Relaxed point defects in BaZn2P2 (Pnma)

Each is one defect in a periodic cell, named by the atoms that it adds and removes. Nearby atoms may have rearranged, and its site needn't be the most stable one. Unless it was free, the lattice is the bulk crystal's, which may come from another functional.

One P vacancy (Ba12P23Zn24, charge +3), loosely relaxed in r2SCAN:
59
Lattice="-9.7523 0 0 0 0 -10.5514 0 -12.3498 0" pbc="T T T"
P -6.344 -7.166 -10.129
P -6.342 -3.11 -10.131
Zn -9.203 -11.323 -9.977
Zn -8.784 -7.191 -10.025
Zn -8.782 -3.101 -10.023
Zn -5.289 -5.139 -9.302
Zn -5.127 -8.893 -9.177
Zn -5.136 -1.382 -9.181
P -9.5 -9.28 -8.889
P -9.521 -5.148 -8.887
P -9.5 -1.017 -8.887
Ba -2.577 -11.333 -8.663
Ba -2.367 -7.153 -8.73
Ba -2.365 -3.148 -8.732
Ba -7.367 -11.328 -7.109
Ba -7.361 -7.193 -7.072
Ba -7.362 -3.098 -7.074
P -4.675 -5.141 -6.957
P -4.689 -9.296 -6.926
P -4.69 -0.989 -6.932
Zn -0.446 -9.269 -6.502
Zn -0.435 -5.145 -6.5
Zn -0.447 -1.018 -6.504
Zn -3.894 -11.32 -5.783
Zn -3.908 -7.174 -5.844
Zn -3.904 -3.105 -5.846
P -1.45 -11.317 -5.71
P -1.441 -7.207 -5.741
P -1.437 -3.077 -5.741
P -8.298 -9.278 -4.811
P -8.317 -5.148 -4.823
P -8.297 -1.018 -4.808
Zn -5.856 -9.259 -4.701
Zn -5.845 -5.15 -4.741
Zn -5.853 -1.05 -4.71
Zn -9.303 -11.321 -4.059
Zn -9.301 -7.204 -4.04
Zn -9.305 -3.088 -4.038
P -5.08 -11.329 -3.575
P -5.082 -7.211 -3.636
P -5.081 -3.091 -3.633
Ba -2.39 -9.203 -3.496
Ba -2.405 -5.141 -3.476
Ba -2.388 -1.085 -3.496
Ba -7.298 -5.145 -1.852
Ba -7.276 -9.269 -1.794
Ba -7.266 -1.019 -1.791
P -0.21 -11.318 -1.665
P -0.232 -7.225 -1.654
P -0.231 -3.061 -1.652
Zn -4.131 -11.328 -1.418
Zn -4.442 -7.173 -1.285
Zn -4.444 -3.127 -1.285
Zn -0.972 -5.146 -0.565
Zn -1.023 -9.266 -0.547
P -3.435 -5.152 -0.453
Zn -1.026 -1.026 -0.545
P -3.556 -9.284 -0.412
P -3.551 -1.022 -0.411

One P vacancy (Ba12P23Zn24, charge -3), loosely relaxed in r2SCAN:
59
Lattice="-9.7523 0 0 0 0 -10.5514 0 -12.3498 0" pbc="T T T"
P -6.358 -11.313 -10.083
P -6.345 -7.195 -10.146
P -6.337 -3.114 -10.125
Zn -8.781 -11.32 -9.994
Zn -8.783 -7.219 -10.028
Zn -8.783 -3.09 -10.014
Zn -5.314 -9.248 -9.389
Zn -5.32 -1.033 -9.378
Zn -5.348 -5.159 -9.312
P -9.524 -5.153 -8.875
P -9.543 -1.041 -8.853
P -9.544 -9.272 -8.842
Ba -2.549 -11.339 -8.721
Ba -2.444 -7.219 -8.723
Ba -2.466 -3.112 -8.715
Ba -7.296 -11.319 -7.097
P -4.671 -9.21 -7.079
Ba -7.325 -7.249 -7.093
Ba -7.314 -3.042 -7.073
P -4.662 -1.04 -7.075
P -4.685 -5.136 -6.938
Zn -0.488 -9.298 -6.453
Zn -0.453 -5.142 -6.494
Zn -0.486 -0.998 -6.467
Zn -3.952 -7.227 -5.842
Zn -3.957 -3.021 -5.815
Zn -4.144 -11.319 -5.736
P -1.578 -11.325 -5.686
P -1.468 -7.207 -5.702
P -1.459 -3.072 -5.696
P -8.257 -9.307 -4.827
P -8.287 -5.149 -4.845
P -8.239 -0.975 -4.831
Zn -5.677 -9.5 -4.709
Zn -5.798 -5.161 -4.688
Zn -5.665 -0.771 -4.645
Zn -9.266 -3.041 -4.052
Zn -9.327 -11.326 -4.044
Zn -9.262 -7.238 -4.048
P -5.105 -7.259 -3.62
P -5.112 -3.063 -3.611
Ba -2.453 -5.133 -3.467
Ba -2.531 -9.294 -3.416
Ba -2.542 -0.944 -3.4
Ba -7.199 -9.295 -1.856
Ba -7.24 -5.143 -1.877
Ba -7.214 -1.027 -1.831
P -0.209 -11.323 -1.664
P -0.198 -7.219 -1.687
P -0.203 -3.078 -1.69
Zn -4.505 -11.326 -1.483
Zn -4.382 -7.213 -1.247
Zn -4.381 -3.102 -1.24
Zn -0.94 -5.149 -0.568
Zn -0.956 -9.276 -0.538
Zn -0.972 -1.03 -0.532
P -3.384 -9.226 -0.405
P -3.413 -5.164 -0.426
P -3.399 -1.09 -0.397

One P vacancy (Ba12P23Zn24, charge +1), loosely relaxed in r2SCAN:
59
Lattice="-9.7523 0 0 0 0 -10.5514 0 -12.3498 0" pbc="T T T"
P -6.358 -11.317 -10.127
P -6.331 -7.199 -10.12
P -6.326 -3.089 -10.125
Zn -8.813 -11.33 -10.011
Zn -8.789 -7.208 -10.017
Zn -8.784 -3.092 -10.024
Zn -5.356 -9.253 -9.32
Zn -5.332 -5.145 -9.312
Zn -5.355 -1.035 -9.328
P -9.562 -9.282 -8.876
P -9.553 -5.153 -8.897
P -9.562 -1.036 -8.872
Ba -2.462 -7.201 -8.74
Ba -2.46 -3.099 -8.739
Ba -2.487 -11.335 -8.646
Ba -7.335 -11.33 -7.1
Ba -7.37 -7.188 -7.113
Ba -7.369 -3.092 -7.113
P -4.658 -9.264 -6.974
P -4.664 -1.029 -6.985
P -4.662 -5.146 -6.946
Zn -0.481 -9.289 -6.502
Zn -0.447 -5.147 -6.517
Zn -0.476 -1.002 -6.499
Zn -3.896 -7.203 -5.839
Zn -3.895 -3.084 -5.842
Zn -4.086 -11.323 -5.685
P -1.521 -11.321 -5.659
P -1.423 -7.211 -5.722
P -1.419 -3.083 -5.726
P -8.255 -9.29 -4.835
Zn -5.806 -9.257 -4.824
P -8.286 -5.146 -4.835
Zn -5.843 -5.147 -4.756
P -8.249 -1.003 -4.833
Zn -5.79 -1.032 -4.819
Zn -9.301 -11.324 -4.046
Zn -9.27 -7.211 -4.049
Zn -9.262 -3.08 -4.047
P -5.064 -7.247 -3.623
P -5.057 -3.05 -3.627
Ba -2.384 -9.258 -3.456
Ba -2.391 -5.145 -3.476
Ba -2.375 -1.052 -3.458
Ba -7.296 -9.249 -1.833
Ba -7.281 -5.145 -1.833
Ba -7.285 -1.038 -1.836
P -0.208 -11.308 -1.677
P -0.207 -7.205 -1.68
P -0.202 -3.07 -1.68
Zn -4.426 -7.208 -1.256
Zn -4.424 -3.093 -1.257
Zn -4.397 -11.325 -0.979
Zn -0.972 -5.145 -0.554
P -3.43 -9.269 -0.455
Zn -0.972 -9.278 -0.529
P -3.436 -5.151 -0.459
P -3.424 -1.033 -0.461
Zn -0.965 -1.01 -0.536

One P vacancy (Ba12P23Zn24, charge -1, atomic moments summing to 0.9 μB), relaxed in r2SCAN:
59
Lattice="-9.7523 0 0 0 0 -10.5514 0 -12.3498 0" pbc="T T T"
P -6.351 -11.317 -10.102
P -6.338 -7.193 -10.138
P -6.335 -3.098 -10.13
Zn -8.792 -11.323 -10.01
Zn -8.784 -7.212 -10.025
Zn -8.784 -3.089 -10.019
Zn -5.336 -9.248 -9.356
Zn -5.336 -1.037 -9.351
Zn -5.338 -5.146 -9.313
P -9.555 -9.278 -8.862
P -9.541 -5.154 -8.886
P -9.552 -1.035 -8.863
Ba -2.527 -11.337 -8.679
Ba -2.447 -7.212 -8.732
Ba -2.454 -3.112 -8.726
Ba -7.322 -11.317 -7.101
Ba -7.348 -7.223 -7.107
Ba -7.343 -3.075 -7.101
P -4.663 -9.237 -7.03
P -4.664 -1.042 -7.029
P -4.676 -5.141 -6.943
Zn -0.485 -9.293 -6.483
Zn -0.453 -5.145 -6.507
Zn -0.486 -0.998 -6.485
Zn -3.926 -7.212 -5.84
Zn -3.924 -3.062 -5.824
Zn -4.145 -11.323 -5.676
P -1.555 -11.321 -5.67
P -1.448 -7.21 -5.71
P -1.443 -3.076 -5.709
Zn -5.733 -9.383 -4.772
P -8.252 -9.297 -4.836
P -8.293 -5.147 -4.842
P -8.242 -0.993 -4.838
Zn -5.832 -5.155 -4.723
Zn -5.726 -0.921 -4.749
Zn -9.315 -11.324 -4.054
Zn -9.268 -7.228 -4.047
Zn -9.271 -3.059 -4.047
P -5.09 -7.24 -3.622
P -5.088 -3.07 -3.617
Ba -2.415 -5.135 -3.472
Ba -2.461 -9.257 -3.439
Ba -2.459 -1.022 -3.431
Ba -7.236 -9.25 -1.845
Ba -7.272 -5.135 -1.849
Ba -7.238 -1.045 -1.834
P -0.203 -11.317 -1.677
P -0.201 -7.209 -1.683
P -0.203 -3.072 -1.683
Zn -4.403 -7.208 -1.253
Zn -4.433 -11.323 -1.199
Zn -4.403 -3.095 -1.249
Zn -0.955 -5.145 -0.563
Zn -0.956 -9.279 -0.54
Zn -0.964 -1.02 -0.531
P -3.404 -9.252 -0.422
P -3.42 -5.155 -0.444
P -3.409 -1.054 -0.419

One P vacancy (Ba12P23Zn24, charge +2, atomic moments summing to 0.3 μB), loosely relaxed in r2SCAN:
59
Lattice="-9.7523 0 0 0 0 -10.5514 0 -12.3498 0" pbc="T T T"
P -6.344 -7.185 -10.121
P -6.339 -3.095 -10.126
Zn -9.027 -11.32 -9.99
Zn -8.785 -7.2 -10.015
Zn -8.786 -3.095 -10.016
Zn -5.31 -5.141 -9.303
Zn -5.199 -9.033 -9.234
Zn -5.201 -1.251 -9.237
P -9.527 -9.275 -8.889
P -9.532 -5.148 -8.888
P -9.526 -1.019 -8.89
Ba -2.533 -11.327 -8.688
Ba -2.407 -7.159 -8.735
Ba -2.404 -3.146 -8.74
Ba -7.347 -11.321 -7.15
Ba -7.358 -7.195 -7.084
Ba -7.358 -3.103 -7.084
P -4.676 -5.143 -6.953
P -4.69 -9.296 -6.938
P -4.691 -0.99 -6.942
Zn -0.45 -9.265 -6.507
Zn -0.441 -5.146 -6.506
Zn -0.447 -1.022 -6.507
Zn -3.9 -11.318 -5.796
Zn -3.91 -7.19 -5.838
Zn -3.905 -3.092 -5.841
P -1.447 -11.318 -5.71
P -1.449 -7.205 -5.737
P -1.442 -3.082 -5.737
P -8.298 -9.274 -4.815
P -8.311 -5.148 -4.824
P -8.296 -1.02 -4.813
Zn -5.857 -9.267 -4.703
Zn -5.844 -5.149 -4.735
Zn -5.855 -1.032 -4.706
Zn -9.295 -11.321 -4.047
Zn -9.296 -7.206 -4.033
Zn -9.299 -3.088 -4.032
P -5.078 -11.324 -3.572
P -5.08 -7.214 -3.627
P -5.08 -3.084 -3.63
Ba -2.387 -9.211 -3.482
Ba -2.402 -5.148 -3.468
Ba -2.385 -1.073 -3.483
Ba -7.271 -9.305 -1.761
Ba -7.292 -5.148 -1.833
Ba -7.274 -0.978 -1.763
P -0.218 -11.319 -1.66
P -0.224 -7.221 -1.654
P -0.229 -3.064 -1.654
Zn -4.179 -11.327 -1.382
Zn -4.437 -7.196 -1.27
Zn -4.442 -3.104 -1.275
Zn -0.975 -5.146 -0.557
Zn -1.006 -9.272 -0.537
P -3.445 -5.152 -0.457
Zn -1.012 -1.018 -0.532
P -3.52 -9.29 -0.416
P -3.521 -1.016 -0.416

One P vacancy (Ba12P23Zn24, charge -2, atomic moments summing to 0.5 μB), relaxed in r2SCAN:
59
Lattice="-9.7523 0 0 0 0 -10.5514 0 -12.3498 0" pbc="T T T"
P -6.345 -7.19 -10.153
P -6.36 -11.32 -10.076
P -6.333 -3.101 -10.121
Zn -8.787 -11.319 -9.992
Zn -8.783 -7.219 -10.036
Zn -8.785 -3.094 -10.003
Zn -5.319 -9.248 -9.389
Zn -5.317 -1.031 -9.357
Zn -5.341 -5.15 -9.314
P -9.553 -9.273 -8.854
P -9.534 -5.161 -8.878
P -9.544 -1.042 -8.844
Ba -2.546 -11.334 -8.72
Ba -2.436 -7.231 -8.738
Ba -2.457 -3.132 -8.711
Ba -7.32 -11.311 -7.1
P -4.658 -9.193 -7.09
Ba -7.342 -7.223 -7.116
Ba -7.328 -3.059 -7.085
P -4.665 -1.034 -7.025
P -4.672 -5.129 -6.939
Zn -0.483 -9.297 -6.472
Zn -0.453 -5.145 -6.5
Zn -0.49 -0.988 -6.473
Zn -3.927 -7.21 -5.847
Zn -3.928 -3.035 -5.81
Zn -4.155 -11.278 -5.724
P -1.568 -11.319 -5.683
P -1.454 -7.213 -5.701
P -1.441 -3.07 -5.689
Zn -5.705 -9.421 -4.8
P -8.251 -9.292 -4.839
P -8.292 -5.141 -4.841
P -8.235 -0.977 -4.818
Zn -5.826 -5.153 -4.72
Zn -5.712 -0.83 -4.695
Zn -9.322 -11.316 -4.048
Zn -9.266 -7.234 -4.044
Zn -9.269 -3.044 -4.039
P -5.092 -7.244 -3.628
P -5.092 -3.062 -3.607
Ba -2.42 -5.148 -3.465
Ba -2.534 -9.293 -3.418
Ba -2.508 -0.99 -3.393
Ba -7.179 -9.287 -1.855
Ba -7.267 -5.138 -1.853
Ba -7.236 -1.039 -1.795
P -0.204 -11.318 -1.667
P -0.201 -7.214 -1.687
P -0.202 -3.082 -1.675
Zn -4.5 -11.382 -1.429
Zn -4.384 -7.221 -1.242
Zn -4.382 -3.102 -1.235
Zn -0.952 -5.153 -0.559
Zn -0.963 -9.278 -0.549
Zn -0.965 -1.031 -0.516
P -3.402 -9.253 -0.416
P -3.417 -5.168 -0.434
P -3.389 -1.095 -0.378

One Ba vacancy (Ba11P24Zn24, charge -2), loosely relaxed in r2SCAN:
59
Lattice="-9.7523 0 0 0 0 -10.5514 0 -12.3498 0" pbc="T T T"
P -6.3 -11.311 -10.059
P -6.33 -7.203 -10.121
P -6.328 -3.07 -10.119
Zn -8.785 -7.205 -10.02
Zn -8.784 -3.086 -10.018
Zn -8.642 -11.32 -9.646
Zn -5.362 -5.141 -9.301
Zn -5.372 -9.285 -9.25
Zn -5.375 -0.991 -9.249
P -9.582 -9.247 -8.899
P -9.546 -5.15 -8.884
P -9.58 -1.054 -8.895
Ba -2.47 -11.33 -8.743
Ba -2.475 -7.236 -8.729
Ba -2.476 -3.075 -8.729
Ba -7.352 -7.315 -7.098
Ba -7.351 -2.973 -7.097
P -4.678 -5.141 -6.954
P -4.657 -9.242 -6.945
P -4.653 -1.046 -6.947
Zn -0.39 -9.335 -6.517
Zn -0.445 -5.147 -6.505
Zn -0.389 -0.961 -6.515
Zn -3.967 -11.32 -5.858
Zn -3.896 -7.211 -5.835
Zn -3.897 -3.073 -5.833
P -1.504 -11.322 -5.733
P -1.428 -7.214 -5.725
P -1.431 -3.08 -5.727
Zn -5.904 -9.391 -4.816
P -8.31 -9.291 -4.844
P -8.28 -5.144 -4.845
P -8.311 -1.003 -4.84
Zn -5.904 -0.923 -4.817
Zn -5.838 -5.152 -4.744
Zn -9.312 -11.321 -4.073
Zn -9.257 -7.227 -4.049
Zn -9.257 -3.066 -4.048
P -5.071 -11.33 -3.59
P -5.08 -7.228 -3.627
P -5.082 -3.072 -3.625
Ba -2.4 -9.281 -3.484
Ba -2.394 -5.137 -3.474
Ba -2.4 -1.02 -3.482
Ba -7.294 -9.296 -1.819
Ba -7.276 -5.129 -1.841
Ba -7.297 -0.983 -1.824
P -0.187 -11.315 -1.681
P -0.207 -7.188 -1.684
P -0.204 -3.087 -1.681
Zn -4.421 -7.214 -1.262
Zn -4.419 -3.089 -1.263
Zn -4.448 -11.327 -1.226
P -3.428 -9.268 -0.455
Zn -0.963 -9.29 -0.547
Zn -0.97 -5.143 -0.541
P -3.427 -1.042 -0.454
Zn -0.962 -1.001 -0.545
P -3.433 -5.155 -0.437

One Zn vacancy (Ba12P24Zn23, charge -2), loosely relaxed in r2SCAN:
59
Lattice="-9.7523 0 0 0 0 -10.5514 0 -12.3498 0" pbc="T T T"
P -6.175 -11.309 -10.143
P -6.311 -7.198 -10.115
P -6.311 -3.079 -10.111
Zn -8.804 -7.197 -9.976
Zn -8.8 -3.104 -9.975
Zn -5.277 -9.272 -9.315
Zn -5.333 -5.143 -9.305
Zn -5.282 -1.005 -9.319
P -9.573 -9.176 -8.857
P -9.538 -5.154 -8.868
P -9.573 -1.136 -8.852
Ba -2.387 -11.334 -8.796
Ba -2.468 -7.214 -8.726
Ba -2.466 -3.095 -8.725
Ba -7.571 -11.322 -7.401
Ba -7.354 -7.229 -7.104
Ba -7.353 -3.06 -7.104
P -4.692 -9.258 -6.942
P -4.683 -5.14 -6.936
P -4.696 -1.025 -6.945
Zn -0.497 -9.206 -6.533
Zn -0.462 -5.146 -6.498
Zn -0.498 -1.084 -6.528
Zn -3.927 -11.318 -5.858
P -1.469 -11.32 -5.783
Zn -3.924 -7.212 -5.805
Zn -3.926 -3.068 -5.807
P -1.476 -7.178 -5.678
P -1.479 -3.115 -5.679
P -8.312 -9.272 -4.842
P -8.29 -5.144 -4.843
P -8.315 -1.02 -4.841
Zn -5.888 -9.325 -4.72
Zn -5.838 -5.15 -4.719
Zn -5.891 -0.983 -4.724
Zn -9.343 -11.32 -4.078
Zn -9.27 -7.207 -4.03
Zn -9.268 -3.085 -4.028
P -5.053 -11.329 -3.591
P -5.095 -7.226 -3.599
P -5.096 -3.074 -3.599
Ba -2.387 -9.296 -3.446
Ba -2.411 -5.144 -3.421
Ba -2.385 -1.001 -3.444
P -0.261 -11.314 -1.78
Ba -7.27 -5.133 -1.812
Ba -7.356 -9.349 -1.714
P -0.184 -7.196 -1.672
P -0.184 -3.079 -1.67
Ba -7.36 -0.922 -1.711
Zn -4.378 -11.325 -1.207
Zn -4.406 -7.22 -1.243
Zn -4.407 -3.084 -1.244
Zn -0.885 -9.331 -0.515
P -3.353 -9.242 -0.451
Zn -0.951 -5.144 -0.537
P -3.356 -1.067 -0.452
Zn -0.882 -0.96 -0.51
P -3.415 -5.154 -0.43

One interstitial P atom (Ba12P25Zn24, charge +1), loosely relaxed in r2SCAN:
61
Lattice="-9.7523 0 0 0 0 -10.5514 0 -12.3498 0" pbc="T T T"
Zn -8.911 -11.657 -10.156
P -6.472 -11.573 -10.179
Zn -8.73 -7.123 -10.079
P -6.277 -7.013 -10.132
P -6.335 -3.081 -10.116
Zn -8.779 -3.127 -10.021
P -7.393 -9.672 -9.503
Zn -5.283 -5.051 -9.3
Zn -5.096 -8.865 -9.172
Zn -5.333 -1.123 -9.236
P -9.563 -9.33 -8.912
P -9.527 -5.162 -8.874
P -9.619 -1.139 -8.867
Ba -2.494 -11.373 -8.728
Ba -2.351 -7.158 -8.737
Ba -2.464 -3.124 -8.721
Ba -7.311 -7.22 -7.106
Ba -7.345 -3.138 -7.1
Ba -7.243 -11.431 -7.006
P -4.552 -9.272 -6.916
P -4.639 -5.163 -6.947
P -4.626 -1.074 -6.927
Zn -0.4 -9.316 -6.482
Zn -0.42 -5.164 -6.5
Zn -0.445 -1.066 -6.495
Zn -3.843 -11.371 -5.811
Zn -3.838 -7.198 -5.827
Zn -3.876 -3.138 -5.811
P -1.414 -11.361 -5.719
P -1.394 -7.235 -5.726
P -1.433 -3.119 -5.719
P -8.268 -9.301 -4.874
Zn -5.786 -9.264 -4.786
P -8.273 -5.18 -4.839
P -8.288 -1.098 -4.845
Zn -5.816 -5.168 -4.746
Zn -5.811 -1.102 -4.739
Zn -9.26 -11.374 -4.056
Zn -9.262 -7.235 -4.05
Zn -9.305 -3.139 -4.055
P -5.055 -11.347 -3.639
P -5.034 -7.214 -3.63
P -5.041 -3.13 -3.602
Ba -2.396 -9.283 -3.481
Ba -2.372 -5.175 -3.456
Ba -2.407 -1.065 -3.471
Ba -7.182 -9.264 -1.962
Ba -7.251 -5.132 -1.863
Ba -7.28 -1.15 -1.921
P -0.267 -11.353 -1.711
P -0.187 -7.228 -1.662
P -0.22 -3.102 -1.675
Zn -4.426 -11.326 -1.265
Zn -4.388 -7.198 -1.267
Zn -4.422 -3.12 -1.235
Zn -0.979 -9.296 -0.584
Zn -1.047 -1.093 -0.563
Zn -0.958 -5.144 -0.549
P -3.476 -9.28 -0.419
P -3.407 -5.167 -0.436
P -3.509 -1.039 -0.428

One interstitial P atom (Ba12P25Zn24, charge +3), loosely relaxed in r2SCAN:
61
Lattice="-9.7523 0 0 0 0 -10.5514 0 -12.3498 0" pbc="T T T"
P -6.412 -11.516 -10.103
Zn -8.914 -11.115 -10.109
P -6.368 -7.197 -10.108
Zn -8.936 -3.271 -10.111
P -6.429 -2.872 -10.104
Zn -8.806 -7.205 -10.042
P -7.41 -1.028 -9.255
Zn -5.286 -9.17 -9.235
Zn -5.293 -5.226 -9.234
Zn -4.876 -1.02 -9.223
P -9.59 -1.017 -8.991
P -9.595 -9.224 -8.89
P -9.594 -5.183 -8.892
Ba -2.458 -7.219 -8.755
Ba -2.433 -11.255 -8.726
Ba -2.442 -3.163 -8.722
Ba -7.377 -7.219 -7.09
Ba -7.29 -11.247 -7.001
Ba -7.291 -3.142 -6.993
P -4.658 -9.265 -6.941
P -4.66 -5.141 -6.937
P -4.538 -1.023 -6.912
Zn -0.44 -9.25 -6.492
Zn -0.443 -5.154 -6.494
Zn -0.419 -1.025 -6.497
Zn -3.849 -11.3 -5.826
Zn -3.901 -7.204 -5.837
Zn -3.848 -3.095 -5.826
P -1.414 -11.309 -5.744
P -1.455 -7.201 -5.745
P -1.411 -3.09 -5.741
P -8.314 -1.026 -4.906
P -8.307 -9.23 -4.807
P -8.31 -5.181 -4.8
Zn -5.818 -1.03 -4.792
Zn -5.84 -9.225 -4.723
Zn -5.84 -5.205 -4.718
Zn -9.291 -11.298 -4.077
Zn -9.292 -3.102 -4.077
Zn -9.336 -7.207 -4.016
P -5.087 -11.329 -3.657
P -5.087 -3.086 -3.662
P -5.064 -7.212 -3.614
Ba -2.414 -9.248 -3.485
Ba -2.411 -5.161 -3.49
Ba -2.373 -1.014 -3.545
Ba -7.318 -1.014 -1.992
Ba -7.264 -9.247 -1.832
Ba -7.262 -5.133 -1.827
P -0.232 -11.295 -1.706
P -0.242 -3.102 -1.706
P -0.295 -7.199 -1.645
Zn -4.362 -11.386 -1.373
Zn -4.36 -3.026 -1.378
Zn -4.483 -7.207 -1.259
Zn -1.052 -9.253 -0.576
Zn -1.059 -5.153 -0.57
Zn -0.972 -1.025 -0.648
P -3.383 -1.035 -0.497
P -3.59 -9.315 -0.445
P -3.594 -5.101 -0.449

One interstitial P atom (Ba12P25Zn24, charge -1), loosely relaxed in r2SCAN:
61
Lattice="-9.7523 0 0 0 0 -10.5514 0 -12.3498 0" pbc="T T T"
P -6.133 -3.272 -10.201
P -6.276 -11.204 -10.111
Zn -8.797 -11.146 -10.052
P -6.295 -7.182 -10.121
Zn -8.589 -3.482 -10.108
Zn -8.751 -7.204 -10.003
Zn -5.337 -9.184 -9.31
Zn -5.214 -5.22 -9.303
P -8.172 -1.436 -9.264
Zn -5.532 -1.074 -9.249
P -9.531 -9.181 -8.861
P -9.526 -5.231 -8.844
Ba -2.4 -3.058 -8.772
Ba -2.744 -11.262 -8.687
Ba -2.416 -7.219 -8.72
P -0.268 -0.523 -8.732
Ba -7.383 -11.369 -7.133
Ba -7.353 -7.236 -7.098
Ba -7.258 -3.188 -7.023
P -4.69 -9.243 -6.925
P -4.605 -5.18 -6.947
P -4.669 -1.038 -6.923
Zn -0.467 -9.27 -6.506
Zn -0.428 -5.148 -6.482
Zn -0.559 -0.959 -6.399
Zn -3.867 -7.217 -5.815
Zn -3.858 -3.102 -5.832
Zn -3.947 -11.304 -5.743
P -1.429 -7.204 -5.701
P -1.426 -3.093 -5.706
P -1.515 -11.254 -5.628
P -8.286 -9.287 -4.841
P -8.28 -5.19 -4.814
Zn -5.789 -5.205 -4.751
P -8.306 -1.045 -4.826
Zn -5.844 -9.277 -4.738
Zn -5.847 -1.036 -4.723
Zn -9.274 -11.323 -4.02
Zn -9.262 -7.245 -4.041
Zn -9.264 -3.106 -3.997
P -5.1 -11.317 -3.579
P -5.032 -7.233 -3.6
P -5.042 -3.124 -3.642
Ba -2.382 -9.235 -3.41
Ba -2.351 -5.154 -3.445
Ba -2.414 -1.03 -3.445
Ba -7.183 -5.214 -1.905
Ba -7.24 -9.26 -1.843
Ba -7.233 -1.058 -1.77
P -0.188 -11.313 -1.663
P -0.136 -7.234 -1.677
P -0.178 -3.097 -1.615
Zn -4.347 -3.15 -1.283
Zn -4.409 -11.313 -1.246
Zn -4.369 -7.208 -1.232
Zn -0.954 -9.264 -0.507
Zn -0.893 -5.205 -0.55
P -3.481 -1.043 -0.474
Zn -1.038 -0.957 -0.523
P -3.396 -9.253 -0.436
P -3.309 -5.193 -0.448

One interstitial Ba atom (Ba13P24Zn24, charge +2), loosely relaxed in r2SCAN:
61
Lattice="-9.7523 0 0 0 0 -10.5514 0 -12.3498 0" pbc="T T T"
P -6.336 -7.195 -10.196
P -6.29 -11.28 -10.111
Zn -8.737 -7.203 -10.093
P -6.298 -3.11 -10.112
Zn -8.742 -11.26 -10.033
Zn -8.758 -3.151 -10.029
Zn -5.396 -9.204 -9.352
Zn -5.415 -5.189 -9.35
Zn -5.449 -1.024 -9.253
Ba -2.397 -10.727 -9.068
Ba -2.429 -3.694 -9.049
P -9.495 -9.206 -8.941
P -9.513 -5.216 -8.943
P -9.346 -1.033 -8.869
Ba -2.488 -7.218 -8.777
Ba -2.489 -1.041 -7.648
Ba -7.41 -11.274 -7.107
Ba -7.362 -7.205 -7.128
Ba -7.411 -3.136 -7.105
P -4.694 -9.243 -7.006
P -4.699 -5.159 -7.006
P -5.141 -1.029 -6.76
Zn -0.437 -5.169 -6.55
Zn -0.434 -9.228 -6.548
Zn -0.061 -1.029 -6.24
Zn -3.918 -7.199 -5.886
Zn -4.033 -11.26 -5.812
P -1.469 -11.311 -5.782
P -1.463 -7.201 -5.787
Zn -4.035 -3.145 -5.813
P -1.466 -3.098 -5.768
P -8.344 -9.282 -4.854
P -8.344 -5.128 -4.858
Zn -5.891 -9.266 -4.766
Zn -5.894 -5.151 -4.765
P -8.287 -1.031 -4.581
Zn -5.92 -1.03 -4.517
Zn -9.289 -7.204 -4.119
Zn -9.3 -11.309 -3.959
Zn -9.305 -3.103 -3.96
P -5.134 -7.207 -3.731
P -5.076 -11.315 -3.575
Ba -2.428 -9.239 -3.55
Ba -2.432 -5.164 -3.551
P -5.078 -3.099 -3.576
Ba -2.413 -1.03 -3.37
Ba -7.268 -9.27 -1.864
Ba -7.276 -5.115 -1.863
P -0.129 -7.198 -1.79
Ba -7.332 -1.017 -1.651
P -0.259 -11.294 -1.623
P -0.266 -3.105 -1.623
Zn -4.529 -7.209 -1.422
Zn -4.43 -11.312 -1.228
Zn -4.429 -3.112 -1.226
Zn -0.922 -9.131 -0.722
Zn -0.935 -5.275 -0.714
P -3.477 -9.137 -0.612
P -3.471 -5.29 -0.609
Zn -0.968 -1.033 -0.415
P -3.418 -1.041 -0.269

One interstitial Ba atom (Ba13P24Zn24, charge +1, atomic moments summing to 0.4 μB), loosely relaxed in r2SCAN:
61
Lattice="-9.7523 0 0 0 0 -10.5514 0 -12.3498 0" pbc="T T T"
P -6.327 -7.195 -10.198
P -6.279 -11.281 -10.103
Zn -8.732 -7.206 -10.089
P -6.293 -3.113 -10.111
Zn -8.735 -11.265 -10.022
Zn -8.76 -3.159 -10.027
Zn -5.383 -9.206 -9.352
Zn -5.403 -5.186 -9.35
Zn -5.451 -1.027 -9.251
Ba -2.363 -10.736 -9.084
Ba -2.397 -3.669 -9.046
P -9.481 -9.201 -8.94
P -9.5 -5.221 -8.94
P -9.366 -1.044 -8.875
Ba -2.493 -7.213 -8.764
Ba -2.519 -1.001 -7.638
Ba -7.41 -11.277 -7.109
Ba -7.352 -7.212 -7.137
Ba -7.423 -3.134 -7.109
P -4.686 -9.245 -7.009
P -4.699 -5.167 -7.007
P -5.164 -1.053 -6.747
Zn -0.45 -9.218 -6.546
Zn -0.452 -5.164 -6.545
Zn -0.087 -1.03 -6.228
Zn -3.926 -7.202 -5.895
Zn -4.038 -11.257 -5.831
P -1.469 -11.304 -5.77
P -1.468 -7.193 -5.786
Zn -4.049 -3.143 -5.834
P -1.481 -3.09 -5.787
P -8.345 -9.282 -4.852
P -8.345 -5.128 -4.86
Zn -5.885 -9.265 -4.767
Zn -5.891 -5.148 -4.768
P -8.303 -1.033 -4.571
Zn -5.931 -1.033 -4.504
Zn -9.288 -7.202 -4.129
Zn -9.316 -11.304 -3.962
Zn -9.314 -3.112 -3.962
P -5.132 -7.206 -3.728
P -5.074 -11.315 -3.579
P -5.081 -3.101 -3.579
Ba -2.417 -9.242 -3.542
Ba -2.432 -5.156 -3.545
Ba -2.399 -1.03 -3.373
Ba -7.267 -9.276 -1.861
Ba -7.275 -5.116 -1.862
P -0.128 -7.196 -1.793
P -0.247 -11.294 -1.613
P -0.266 -3.117 -1.619
Ba -7.342 -1.021 -1.641
Zn -4.511 -7.207 -1.419
Zn -4.424 -11.317 -1.229
Zn -4.419 -3.108 -1.232
Zn -0.908 -9.13 -0.721
Zn -0.933 -5.28 -0.714
P -3.471 -9.143 -0.615
P -3.468 -5.284 -0.606
Zn -0.981 -1.031 -0.421
P -3.43 -1.041 -0.288
